Relaxed point defects in Nb5N6 (P63/mcm)

Each is one defect in a periodic cell, named by the atoms that it adds and removes. Nearby atoms may have rearranged, and its site needn't be the most stable one. Unless it was free, the lattice is the bulk crystal's, which may come from another functional.

Ag in place of one Nb atom (AgN48Nb39), relaxed in r2SCAN:
88
Lattice="0 0 10.4047 10.4206 0 0 -5.2103 9.0245 0" pbc="T T T"
Nb 2.467 1.588 0.001
Nb 7.96 1.587 0
Ag 0.003 3.01 0.002
Nb 5.213 2.952 0.002
Nb 0.002 5.855 0
Nb 5.214 6.018 0
Nb -2.552 7.551 0.002
Nb 2.558 7.55 0.001
N 8.645 0.014 1.265
N 6.104 1.551 1.269
N 3.486 2.967 1.265
N 6.02 4.509 1.265
N -1.702 6.048 1.265
N 3.503 6.074 1.265
N -4.304 7.471 1.265
N 0.9 7.48 1.269
N -1.784 9.023 1.269
N 0.978 1.466 1.362
N 8.599 2.937 1.362
N 0.852 4.626 1.362
Nb 6.9 0.014 2.606
Nb -0.836 1.459 2.615
Nb 4.359 1.456 2.605
Nb 6.932 3.048 2.636
Nb 1.765 3.059 2.615
Nb -0.921 4.511 2.615
Nb 4.292 4.516 2.605
Nb -3.446 5.971 2.606
Nb 1.782 6.015 2.636
Nb -0.83 7.559 2.605
Nb 4.373 7.567 2.605
Nb -3.495 8.991 2.636
N 8.648 0.003 3.941
N 0.895 1.527 3.939
N 6.085 1.535 3.947
N 3.495 2.975 3.941
N 8.694 2.979 3.939
N 0.841 4.523 3.939
N 6.025 4.52 3.942
N -1.714 6.051 3.941
N 3.51 6.063 3.942
N 0.895 7.505 3.947
N 6.104 7.47 3.942
N -1.761 9.014 3.947
Nb 2.591 1.515 5.204
Nb 7.836 1.516 5.203
Nb 0.003 3.01 5.203
Nb 5.213 2.995 5.204
Nb 0.003 5.998 5.203
Nb 5.213 6.018 5.204
Nb -2.59 7.529 5.204
Nb 2.595 7.53 5.203
N 1.778 0.002 6.466
N 4.342 1.534 6.46
N 9.532 1.527 6.468
N 1.733 2.979 6.468
N 6.931 2.976 6.466
N -0.835 4.524 6.467
N 4.4 4.52 6.465
N 1.719 6.052 6.465
N 6.916 6.063 6.465
N -0.889 7.505 6.46
N 4.322 7.471 6.465
N 1.766 9.014 6.46
Nb 3.527 0.014 7.801
Nb 0.841 1.459 7.792
Nb 6.067 1.456 7.801
Nb 3.494 3.048 7.771
Nb -1.76 3.059 7.792
Nb 0.927 4.511 7.792
Nb 6.134 4.516 7.801
Nb -1.776 6.014 7.771
Nb 3.452 5.971 7.801
Nb -4.367 7.567 7.801
Nb 0.835 7.56 7.801
Nb 3.5 8.992 7.771
N 9.449 1.466 9.045
N 1.827 2.937 9.045
N -0.846 4.625 9.045
N 1.782 0.014 9.142
N 4.323 1.551 9.138
N 6.94 2.967 9.142
N 4.406 4.509 9.142
N 1.708 6.048 9.142
N -3.497 6.073 9.142
N -0.894 7.48 9.138
N 4.31 7.471 9.142
N 1.79 9.023 9.138

Ag in place of one N atom (AgN47Nb40), relaxed in r2SCAN:
88
Lattice="0 0 10.4047 10.4206 0 0 -5.2103 9.0245 0" pbc="T T T"
Nb 7.851 1.522 0.016
Nb 5.209 2.996 0.036
Nb -0.001 6.029 0.036
Nb 2.641 7.502 0.016
N 3.443 0 1.277
N 8.649 0 1.281
N 0.897 1.538 1.255
N 6.116 1.538 1.285
N -1.712 2.98 1.283
N 3.503 2.966 1.259
N 0.842 4.514 1.27
N 6.052 4.51 1.27
N 3.499 6.045 1.283
N -1.707 6.058 1.259
N -4.313 7.487 1.255
N 0.906 7.486 1.285
Nb 1.703 0 2.575
Nb 6.918 0 2.617
Nb -0.84 1.47 2.597
Nb 4.375 1.463 2.601
Nb 1.772 3.051 2.57
Nb 6.976 3.051 2.615
Nb -0.9 4.502 2.592
Nb 4.31 4.523 2.592
Nb -3.438 5.974 2.57
Nb 1.766 5.974 2.615
Nb -0.835 7.562 2.601
Nb 4.371 7.555 2.597
N 3.436 0 3.937
N 6.108 1.541 3.943
N 0.901 1.592 3.902
N -1.703 2.983 3.948
N 3.507 3.005 3.876
N 0.833 4.519 3.928
N 6.043 4.505 3.928
N -1.703 6.02 3.876
N 3.507 6.041 3.948
N 6.112 7.432 3.902
N 0.898 7.483 3.943
N 8.658 0 3.956
Nb 7.803 1.527 5.218
Nb 2.765 1.591 5.202
Nb 5.159 2.957 5.234
Nb 0.031 3.079 5.169
Nb 5.241 5.946 5.169
Nb -0.051 6.068 5.234
Nb -2.445 7.433 5.202
Nb 2.593 7.497 5.218
Ag 0.628 0 5.644
N 7.02 0 6.491
N 4.356 1.489 6.536
N 9.506 1.583 6.489
N 1.714 2.955 6.496
N 6.933 2.961 6.499
N -0.81 4.517 6.488
N 4.4 4.508 6.488
N -3.496 6.07 6.496
N 1.722 6.064 6.499
N 4.295 7.442 6.489
N -0.854 7.535 6.536
Nb 3.569 0 7.805
Nb 8.738 0 7.849
Nb 6.085 1.463 7.833
Nb 3.465 3.039 7.823
Nb -1.756 3.059 7.826
Nb 0.932 4.527 7.82
Nb 6.143 4.497 7.82
Nb -1.745 5.985 7.823
Nb 3.455 5.965 7.826
Nb 0.875 7.562 7.833
Nb 0.827 1.531 7.9
Nb 6.037 7.494 7.9
N 1.76 0 9.07
N -0.811 4.528 9.149
N 4.399 4.497 9.149
N 7.012 0 9.162
N 4.346 1.532 9.165
N 9.52 1.533 9.161
N 1.747 3.015 9.17
N 6.944 2.969 9.161
N -3.463 6.009 9.17
N 1.734 6.056 9.161
N -0.864 7.492 9.165
N 4.31 7.491 9.161
Nb 2.612 1.469 10.362
Nb 0.014 3.009 10.4
Nb 5.224 6.016 10.4
Nb -2.598 7.556 10.362
